Relaxed structures: P21/c La2Si2O7(001) on I-42d AgGaSe2(110)

2 cells of La2Si2O7(001) on 2 of AgGaSe2(110), with [010] along [1-10]; the film is strained by +1.0% and −3.3% in the plane and +1.2% along its normal. The learned potential PET-MAD placed the film on the substrate, for up to three pairs of terminations. DFT then relaxed up to 6 Å on each side of the interface, with the rest of the substrate held and the rest of the film rigid, and the same atoms of each slab alone.

The interface (22 Ag, 22 Ga, 24 La, 84 O, 44 Se and 24 Si atoms), relaxed in r2SCAN+rVV10:
220
Lattice="5.17 6.6954 0 -8.6709 6.6954 0 0 0 57.6" pbc="T T F"
Se -4.032 6.029 7.248
Se 2.889 6.029 7.248
Se 0 2.494 7.909
Se -1.75 9.19 7.909
Ag -4.598 3.78 8.354
Ag 2.323 3.78 8.354
Ga -2.223 6.889 8.365
Ga 4.698 6.889 8.365
Ag -4.92 6.541 9.664
Ag 2.001 6.541 9.664
Se -0.65 5.835 9.813
Se -2.401 12.53 9.813
Ga -0.903 3.424 9.923
Ga -2.653 10.119 9.923
Se -3.149 2.532 10.112
Se -4.899 9.227 10.112
Se 0.272 2.64 11.908
Se -1.478 9.336 11.908
Ga -6.093 10.031 12.043
Ga 0.827 10.031 12.043
Ag -0.018 0.014 12.053
Se -4.227 5.754 12.134
Se 2.694 5.754 12.134
Ag -1.768 6.71 12.053
Se -5.082 9.103 14.023
Se 1.839 9.103 14.023
Ag -0.875 3.348 14.153
Ga -5.211 6.695 14.153
Ga 1.71 6.695 14.153
Ag -2.626 10.043 14.153
Se -7.508 5.961 14.283
Se -0.587 5.961 14.283
Se -4.047 5.961 16.137
Se 2.873 5.961 16.137
Ga 0 0 16.267
Ag -4.336 3.348 16.267
Ag 2.585 3.348 16.267
Ga -1.75 6.695 16.267
Se 0.129 2.408 16.398
Se -1.621 9.103 16.398
Se -0.746 5.755 18.252
Se -2.497 12.451 18.252
Ga -0.875 3.348 18.382
Ag -5.211 6.695 18.382
Ag 1.71 6.695 18.382
Ga -2.626 10.043 18.382
Se -3.172 2.614 18.512
Se -4.923 9.309 18.512
Se 0.288 2.614 20.367
Se -1.462 9.309 20.367
Ag 0 0 20.497
Ga -4.335 3.348 20.497
Ga 2.585 3.348 20.497
Ag -1.75 6.695 20.497
Se -4.206 5.755 20.627
Se 2.714 5.755 20.627
Se -5.082 9.103 22.482
Se 1.839 9.103 22.482
Ag -0.875 3.348 22.612
Ga -5.211 6.695 22.612
Ga 1.71 6.695 22.612
Ag -2.626 10.043 22.612
Se -7.508 5.961 22.742
Se -0.587 5.961 22.742
Se -3.998 5.916 24.537
Se 2.843 5.938 24.637
Se 0.236 2.388 24.746
Ga -1.71 6.742 24.746
Ga 5.126 6.666 24.708
Ag 0.698 9.994 24.698
Ag -5.925 9.929 24.878
Se -1.765 9.149 24.953
Ag -5.301 7.276 26.292
Ga -0.855 3.458 26.591
Se -0.625 5.848 26.703
Se -2.403 12.525 26.658
Se -3.095 2.556 26.852
Ga -2.557 10.12 27.046
Ag 2.035 6.546 27.158
Se -4.924 9.626 27.323
Ag 4.758 6.766 28.521
Ga -4.101 3.891 28.55
Se -4.494 6.164 28.574
Se 0.048 2.741 28.651
Ag -1.981 6.818 28.836
Se -1.181 9.414 28.942
Ga 2.285 3.421 29.226
Se 2.628 5.761 29.638
O -3.227 3.695 30.243
O -7.516 7.01 30.5
O -6.107 9.299 30.942
La -6.295 5.114 31.033
La -1.938 1.732 31.112
O -1.7 5.832 31.133
Si -3.001 4.926 31.369
Si -7.347 8.315 31.44
O -0.014 2.482 31.63
O -4.344 5.722 31.709
O 1.363 4.889 32.592
La -0.854 7.385 32.592
O -3.053 8.36 32.55
La -5.11 10.872 32.642
O -2.759 3.947 32.708
O -0.338 9.967 32.707
O 4.066 6.745 32.802
O -7.081 7.661 32.947
O 1.571 8.249 32.931
O -2.644 11.803 33.016
Si 1.159 9.791 33.355
Si -8.263 6.629 33.466
Si 0.919 4.862 34.128
Si -3.436 8.259 34.1
O 0.036 3.603 34.642
O 0.209 6.265 34.571
O -4.312 6.998 34.631
O -4.104 9.679 34.578
O -1.946 8.117 34.829
O -4.191 3.272 34.941
O 2.413 4.79 34.865
La 2.743 7.244 34.948
La -1.554 10.565 34.914
O -8.54 6.746 35.038
O -6.012 5.643 36.114
O -1.697 2.305 36.154
Si -0.42 3.28 36.173
Si -4.751 6.639 36.16
La -1.023 6.948 36.827
La -5.358 10.296 36.827
O 0.799 2.63 37.03
O -0.991 4.561 36.989
O -3.537 5.978 37.03
O -5.327 7.909 36.989
O 1.36 7.535 37.149
O -2.976 10.883 37.149
O 3.674 6.287 37.168
O -0.661 9.635 37.168
La -3.503 3.531 37.342
La -7.839 6.878 37.342
O 1.688 5.033 38.04
Si 2.3 6.515 37.997
O -2.648 8.381 38.04
Si -2.036 9.863 37.997
O -1.061 6.205 39.165
O -5.396 9.553 39.165
La 0.162 3.916 39.26
La -4.174 7.264 39.26
O -2.191 2.986 39.39
O -6.527 6.333 39.39
O 2.52 7.027 39.526
O -1.815 10.375 39.526
O -0.183 1.358 39.609
O -4.519 4.706 39.609
Si -1.733 1.551 40.068
Si -6.069 4.899 40.068
Si -1.189 6.444 40.751
Si -5.524 9.792 40.751
O 1.598 3.296 41.21
O -2.738 6.644 41.21
O -0.265 7.66 41.291
O -4.6 11.008 41.291
O -0.736 5.01 41.432
O -5.071 8.358 41.432
La -3.085 4.082 41.56
La -7.42 7.43 41.56
O -1.863 1.784 41.654
O -6.198 5.132 41.654
Si -0.046 8.171 42.821
O 0.57 9.651 42.784
Si -4.382 11.518 42.821
O -3.765 12.998 42.784
La 0.586 4.465 43.476
La -3.75 7.813 43.476
O 2.913 5.054 43.646
O -1.422 8.402 43.646
O 0.887 7.149 43.673
O -3.449 10.496 43.673
O 0.614 2.015 43.788
O -1.933 3.431 43.828
O -3.722 5.362 43.788
O -6.268 6.779 43.828
La 3.274 7.74 43.99
La -1.061 11.088 43.99
Si -2.497 4.714 44.64
Si -6.832 8.062 44.64
O -1.247 5.713 44.661
O -5.583 9.061 44.661
O 1.303 4.746 45.853
O 4.184 6.595 45.942
La -0.524 7.452 45.909
O -3.032 8.094 45.853
O -0.151 9.943 45.942
La -4.86 10.8 45.909
O -2.929 4.353 46.171
O -7.264 7.701 46.171
O 1.979 8.384 46.152
O -2.356 11.732 46.152
Si -3.837 3.099 46.667
Si -8.173 6.447 46.667
Si 1.042 4.796 47.444
Si -3.293 8.144 47.444
O 0.044 3.619 47.934
O 0.471 6.275 47.897
O -4.291 6.967 47.934
O -3.865 9.623 47.897
O 2.549 4.743 48.122
La 3.057 7.34 48.106
O -1.786 8.09 48.122
La -1.278 10.687 48.106
O 0.951 9.668 48.21
O -3.384 13.016 48.21
Si -0.101 3.117 49.532
Si -4.436 6.465 49.532
O -1.31 2.067 49.562
O -5.645 5.415 49.562
O 1.335 2.472 49.91
O -3 5.82 49.91
La -1.002 6.485 49.855
La -5.338 9.833 49.855
O -0.273 4.501 50.369
O -4.608 7.848 50.369

The strained slab of P21/c La2Si2O7(001) alone (24 La, 84 O and 24 Si atoms), relaxed in r2SCAN+rVV10:
132
Lattice="5.17 6.6954 0 -8.6709 6.6954 0 0 0 33.6" pbc="T T F"
O 0.448 2.216 6.843
O -6.809 6.697 6.769
O -2.367 3.726 7.011
O -4.235 5.622 7.346
La -1.011 11.44 7.315
Si -6.973 8.135 7.468
Si -2.78 5.096 7.745
O -5.669 9.059 7.664
O -1.571 6.164 7.752
La -0.932 2.761 8.411
O 1.084 4.47 8.956
La -5.084 10.63 9.038
La -0.701 7.57 9.147
O -7.491 7.795 9.082
O -2.961 8.518 9.067
O 3.948 6.621 9.194
O -0.186 10.086 9.176
O -2.568 11.786 9.247
O -2.864 4.584 9.38
Si -8.343 6.547 9.717
O 1.938 8.663 9.685
Si -3.887 3.436 9.947
Si 0.893 4.772 10.512
Si -3.374 8.301 10.598
O 0.33 6.253 10.914
O -0.098 3.591 11.071
O -4.3 7.045 11.07
O -4.059 9.699 11.109
O 2.378 4.671 11.201
O -8.46 6.617 11.339
La 2.807 7.153 11.345
O -1.887 8.149 11.32
La -1.598 10.7 11.35
O -4.277 3.68 11.486
O -1.726 2.287 12.6
Si -0.472 3.279 12.639
O -6.045 5.71 12.597
Si -4.756 6.668 12.6
La -1.036 6.975 13.265
La -5.372 10.323 13.265
O -1.005 4.587 13.428
O -5.341 7.935 13.428
O 0.785 2.657 13.468
O -3.551 6.005 13.468
O 3.66 6.314 13.606
O 1.346 7.562 13.588
O -0.675 9.661 13.606
O -2.99 10.91 13.588
La -3.517 3.557 13.78
La -7.853 6.905 13.78
Si 2.286 6.542 14.435
Si -2.05 9.889 14.435
O 1.674 5.06 14.479
O -2.661 8.407 14.479
O -1.074 6.232 15.604
O -5.41 9.579 15.604
La 0.148 3.943 15.698
La -4.188 7.29 15.698
O -2.205 3.012 15.828
O -6.54 6.36 15.828
O -0.197 1.385 16.047
O -4.533 4.733 16.047
O 2.507 7.054 15.964
O -1.829 10.402 15.964
Si -1.747 1.578 16.506
Si -6.083 4.926 16.506
Si -1.203 6.471 17.189
Si -5.538 9.819 17.189
O 1.584 3.322 17.649
O -2.751 6.67 17.649
O -0.279 7.687 17.729
O -4.614 11.034 17.729
O -0.749 5.037 17.87
O -5.085 8.384 17.87
La -3.099 4.109 17.998
La -7.434 7.457 17.998
O -1.876 1.811 18.093
O -6.212 5.159 18.093
O 0.557 9.677 19.222
O -3.779 13.025 19.222
Si -0.06 8.197 19.259
Si -4.395 11.545 19.259
La 0.572 4.492 19.914
La -3.764 7.839 19.914
O 2.9 5.081 20.084
O 0.873 7.175 20.111
O -1.436 8.428 20.084
O -3.463 10.523 20.111
O 0.6 2.041 20.226
O -3.736 5.389 20.226
O -1.946 3.458 20.266
O -6.282 6.806 20.266
La 3.26 7.767 20.428
La -1.075 11.115 20.428
Si -2.511 4.741 21.078
O -1.261 5.74 21.099
Si -6.846 8.089 21.078
O -5.596 9.088 21.099
O 1.289 4.773 22.292
La -0.538 7.479 22.347
O -3.046 8.12 22.292
La -4.873 10.826 22.347
O 4.17 6.622 22.38
O -0.165 9.97 22.38
O -2.942 4.38 22.609
O -7.278 7.727 22.609
O 1.966 8.411 22.591
O -2.37 11.758 22.591
Si -3.851 3.126 23.105
Si -8.186 6.474 23.105
Si 1.028 4.822 23.882
Si -3.307 8.17 23.882
O 0.457 6.302 24.335
O -3.879 9.65 24.335
O 0.031 3.646 24.372
O -4.305 6.993 24.372
La 3.044 7.366 24.544
La -1.292 10.714 24.544
O 2.535 4.769 24.56
O -1.8 8.117 24.56
O 0.937 9.695 24.648
O -3.398 13.043 24.648
O -1.323 2.094 26
Si -0.115 3.143 25.971
O -5.659 5.442 26
Si -4.45 6.491 25.971
O 1.322 2.499 26.348
O -3.014 5.847 26.348
La -1.016 6.511 26.293
La -5.352 9.859 26.293
O -0.287 4.527 26.807
O -4.622 7.875 26.807

The interface (22 Ag, 22 Ga, 24 La, 84 O, 44 Se and 24 Si atoms), relaxed in r2SCAN+rVV10:
220
Lattice="5.17 6.6954 0 -8.6709 6.6954 0 0 0 57.6" pbc="T T F"
Se -4.032 6.029 6.866
Se 2.889 6.029 6.866
Se 0 2.494 7.528
Se -1.75 9.19 7.528
Ag -4.598 3.78 7.973
Ag 2.323 3.78 7.973
Ga -2.223 6.889 7.984
Ga 4.698 6.889 7.984
Ag -4.92 6.541 9.283
Ag 2.001 6.541 9.283
Se -0.65 5.835 9.432
Se -2.401 12.53 9.432
Ga -0.903 3.424 9.541
Ga -2.653 10.119 9.541
Se -3.149 2.532 9.73
Se -4.899 9.227 9.73
Se 0.272 2.64 11.526
Se -1.478 9.336 11.526
Ag -0.018 0.014 11.671
Ag -1.768 6.71 11.671
Ga -6.093 10.031 11.661
Ga 0.827 10.031 11.661
Se -4.227 5.754 11.753
Se 2.694 5.754 11.753
Se -5.082 9.103 13.641
Se 1.839 9.103 13.641
Ag -0.875 3.348 13.771
Ga -5.211 6.695 13.771
Ga 1.71 6.695 13.771
Ag -2.626 10.043 13.771
Se -7.508 5.961 13.901
Se -0.587 5.961 13.901
Se -4.047 5.961 15.756
Se 2.873 5.961 15.756
Ga 0 0 15.886
Ag -4.336 3.348 15.886
Ag 2.585 3.348 15.886
Ga -1.75 6.695 15.886
Se 0.129 2.408 16.016
Se -1.621 9.103 16.016
Se -0.746 5.755 17.871
Se -2.497 12.451 17.871
Ga -0.875 3.348 18.001
Ag -5.211 6.695 18.001
Ag 1.71 6.695 18.001
Ga -2.626 10.043 18.001
Se -3.172 2.614 18.131
Se -4.923 9.309 18.131
Se 0.288 2.614 19.986
Se -1.462 9.309 19.986
Ag 0 0 20.116
Ga -4.335 3.348 20.116
Ga 2.585 3.348 20.116
Ag -1.75 6.695 20.116
Se -4.206 5.755 20.246
Se 2.714 5.755 20.246
Se -5.082 9.103 22.1
Se 1.839 9.103 22.1
Ag -0.875 3.348 22.231
Ga -5.211 6.695 22.231
Ga 1.71 6.695 22.231
Ag -2.626 10.043 22.231
Se -7.508 5.961 22.36
Se -0.587 5.961 22.36
Se -4.008 5.945 24.185
Se 2.831 6.003 24.289
Ga -1.714 6.728 24.346
Ga 5.132 6.696 24.315
Se 0.169 2.395 24.381
Ag -4.285 3.318 24.412
Ag -6.024 10.044 24.386
Se -1.62 9.143 24.507
Se -0.512 5.672 26.171
Ga -0.965 3.292 26.303
Ag -5.348 6.77 26.273
Se -2.591 12.545 26.376
Ga -2.535 10.131 26.527
Se -3.197 2.475 26.668
Se -4.858 9.377 26.682
Ag 2.09 6.506 26.918
Ag -1.595 7.2 27.946
Ga 2.24 3.915 27.955
Se 0.36 2.477 28.125
Se -3.903 6.018 28.3
Ga -4.317 3.688 28.498
Ag 4.61 6.345 28.479
Se -1.465 9.646 28.621
Se 2.285 5.659 29.449
O -3.596 3.24 30.162
O -7.963 6.556 30.389
La -1.105 3.755 30.608
La -5.726 7.013 30.575
O -1.271 1.645 30.944
O -5.487 4.921 31.036
Si 0.108 0.97 31.409
O 1.3 2.129 31.408
Si -4.104 4.227 31.402
O -2.819 5.244 31.507
O -4.709 7.658 32.65
O -0.281 4.339 32.706
O -4.22 3.466 32.821
O -0.013 0.382 32.919
La 2.41 3.596 32.932
La -1.949 6.888 32.972
O -1.693 9.25 33.016
O 2.634 5.935 33.053
O 0.247 7.699 33.405
O -4.022 11.163 33.394
Si 4.167 6.003 33.637
Si -0.163 9.263 33.6
Si -0.478 4.24 34.32
Si -4.845 7.599 34.272
O -1.367 2.989 34.818
O -5.722 6.354 34.813
O -5.428 9.022 34.801
O 1.049 4.11 34.915
O -1.106 5.642 34.852
O -3.316 7.457 34.876
La 1.474 6.642 35.105
La -2.851 10 35.069
O 3.987 6.353 35.204
O -0.321 9.681 35.154
Si -1.797 2.678 36.371
Si -6.132 6.028 36.368
O 2.092 8.413 36.375
O -2.236 11.754 36.365
La 1.95 3.012 37.014
La -2.385 6.36 37.014
O -0.564 2.042 37.217
O -2.354 3.973 37.177
O -4.899 5.39 37.217
O -6.689 7.32 37.177
O -0.003 6.947 37.337
O -4.338 10.295 37.337
O 2.312 5.699 37.356
O -2.024 9.047 37.356
La 4.639 6.29 37.529
La 0.304 9.638 37.529
O 0.325 4.445 38.228
Si 0.937 5.927 38.185
O -4.01 7.793 38.228
Si -3.398 9.274 38.185
La -1.201 3.328 39.448
O -2.423 5.617 39.353
La -5.536 6.676 39.448
O -6.759 8.965 39.353
O 1.616 9.093 39.578
O -2.719 12.44 39.578
O 1.158 6.439 39.713
O -3.178 9.787 39.713
O 3.624 7.465 39.797
O -0.711 10.813 39.797
Si 2.074 7.659 40.256
Si -2.261 11.006 40.256
Si 1.784 2.508 40.938
Si -2.551 5.856 40.938
O 0.235 2.708 41.398
O -4.1 6.055 41.398
O 2.708 3.724 41.478
O -1.627 7.072 41.478
O -2.098 4.422 41.62
O -6.434 7.769 41.62
La -0.112 0.146 41.748
La -4.447 3.494 41.748
O 1.945 7.891 41.842
O -2.391 11.239 41.842
Si 2.927 4.234 43.008
O 3.543 5.715 42.971
Si -1.409 7.582 43.008
O -0.792 9.062 42.971
La -0.777 3.877 43.663
La -5.112 7.224 43.663
O 1.551 4.466 43.834
O -2.785 7.814 43.834
O -0.476 6.561 43.861
O -4.811 9.908 43.861
O -0.749 1.427 43.975
O -3.295 2.843 44.015
O -5.084 4.774 43.975
O -7.631 6.191 44.015
La 1.911 7.152 44.177
La -2.424 10.5 44.177
Si 0.476 0.778 44.827
Si -3.859 4.126 44.827
O -2.61 5.125 44.848
O -6.945 8.473 44.848
La 2.365 3.503 46.145
O -0.154 3.805 46.061
La -1.971 6.851 46.145
O -4.49 7.152 46.061
O 2.758 6.095 46.249
O -1.578 9.443 46.249
O 0.038 0.466 46.366
O -4.298 3.814 46.366
O 0.523 7.881 46.393
O -3.812 11.229 46.393
Si 4.266 5.963 46.882
Si -0.069 9.311 46.882
Si -0.3 4.158 47.64
Si -4.636 7.505 47.64
O -0.812 5.692 47.846
O -5.148 9.04 47.846
O 1.253 4.288 48.18
La 1.407 6.639 48.232
O -3.083 7.635 48.18
La -2.929 9.986 48.232
O -1.215 3.053 48.414
O -5.551 6.401 48.414
O 4.039 5.981 48.488
O -0.297 9.328 48.488
O 2.252 8.177 49.794
O -2.083 11.524 49.794
Si -1.749 2.675 49.914
Si -6.084 6.023 49.914
O -2.558 3.879 50.593
La 4.878 6.623 50.577
O -6.894 7.227 50.593
La 0.542 9.971 50.577
O -0.571 2.046 50.794
O -4.906 5.394 50.794

The strained slab of P21/c La2Si2O7(001) alone (24 La, 84 O and 24 Si atoms), relaxed in r2SCAN+rVV10:
132
Lattice="5.17 6.6954 0 -8.6709 6.6954 0 0 0 33.6" pbc="T T F"
O -0.805 1.342 6.526
O -5.142 4.689 6.526
La -1.086 3.464 6.847
La -5.421 6.811 6.847
O -3.161 2.886 6.855
O -7.497 6.234 6.854
Si 0.36 0.775 7.468
Si -3.975 4.123 7.469
O 1.489 2.009 7.572
O -2.847 5.357 7.572
O -0.277 4.214 8.911
O -4.612 7.561 8.911
O -0.192 0.452 8.977
O -4.527 3.799 8.977
La 2.393 3.537 9.164
O 2.54 5.888 9.232
La -1.943 6.885 9.164
O -1.795 9.235 9.232
O 0.274 7.85 9.58
O -4.061 11.198 9.58
Si 4.089 6.036 9.775
Si -0.247 9.383 9.776
Si -0.483 4.21 10.523
Si -4.818 7.558 10.523
O -1.419 3.001 11.033
O -1.073 5.647 11.007
O -5.755 6.349 11.033
O -5.408 8.995 11.007
O 1.034 4.081 11.138
O -3.302 7.429 11.138
O 3.937 6.418 11.344
La 1.428 6.668 11.28
O -0.398 9.766 11.345
La -2.907 10.016 11.28
Si -1.847 2.683 12.582
Si -6.182 6.031 12.582
O 2.039 8.424 12.58
O -2.297 11.772 12.58
La 1.905 3.021 13.221
La -2.43 6.369 13.221
O -0.609 2.051 13.425
O -2.399 3.981 13.384
O -4.945 5.399 13.425
O -6.735 7.329 13.384
O -0.048 6.956 13.544
O -4.384 10.303 13.544
O 2.266 5.708 13.563
O -2.069 9.055 13.563
La 4.594 6.299 13.737
La 0.259 9.646 13.737
O 0.28 4.454 14.435
Si 0.892 5.935 14.392
O -4.055 7.801 14.435
Si -3.444 9.283 14.392
O -2.468 5.626 15.56
O -6.804 8.973 15.56
La -1.246 3.337 15.655
La -5.582 6.684 15.655
O 1.571 9.101 15.785
O -2.764 12.449 15.785
O 1.113 6.448 15.921
O -3.223 9.795 15.921
O 3.579 7.474 16.004
O -0.757 10.822 16.004
Si 2.029 7.667 16.463
Si -2.307 11.015 16.463
Si 1.739 2.517 17.146
Si -2.597 5.865 17.146
O 0.19 2.716 17.605
O -4.145 6.064 17.605
O 2.663 3.733 17.685
O -1.673 7.081 17.685
O -2.143 4.43 17.827
O -6.479 7.778 17.827
La -0.157 0.155 17.955
La -4.493 3.503 17.955
O 1.9 7.9 18.049
O -2.436 11.248 18.049
Si 2.881 4.243 19.215
O 3.498 5.723 19.179
Si -1.454 7.591 19.215
O -0.837 9.071 19.179
La -0.822 3.885 19.87
La -5.158 7.233 19.87
O 1.506 4.474 20.041
O -2.83 7.822 20.041
O -0.521 6.569 20.068
O -4.857 9.917 20.068
O -0.794 1.435 20.183
O -3.34 2.852 20.223
O -5.13 4.783 20.183
O -7.676 6.199 20.223
La 1.866 7.161 20.385
La -2.469 10.509 20.385
Si 0.431 0.787 21.035
Si -3.905 4.135 21.035
O -2.655 5.134 21.056
O -6.99 8.482 21.056
O -0.2 3.813 22.268
O -4.535 7.161 22.268
La 2.32 3.512 22.352
La -2.016 6.86 22.352
O 2.713 6.104 22.456
O -1.623 9.451 22.456
O -0.007 0.475 22.573
O -4.343 3.823 22.573
O 0.478 7.89 22.6
O -3.857 11.238 22.6
Si 4.221 5.972 23.089
Si -0.114 9.319 23.089
Si -0.345 4.167 23.847
Si -4.681 7.514 23.847
O -0.858 5.701 24.054
O -5.193 9.048 24.054
O 1.207 4.296 24.388
La 1.361 6.647 24.439
O -3.128 7.644 24.388
La -2.974 9.995 24.439
O -1.26 3.062 24.621
O -5.596 6.41 24.621
O 3.994 5.989 24.695
O -0.342 9.337 24.695
O 2.207 8.185 26.001
O -2.128 11.533 26.001
Si -1.794 2.684 26.122
Si -6.13 6.031 26.122
O -2.603 3.888 26.801
La 4.832 6.632 26.784
O -6.939 7.235 26.801
La 0.497 9.98 26.784
O -0.616 2.055 27.001
O -4.951 5.402 27.001
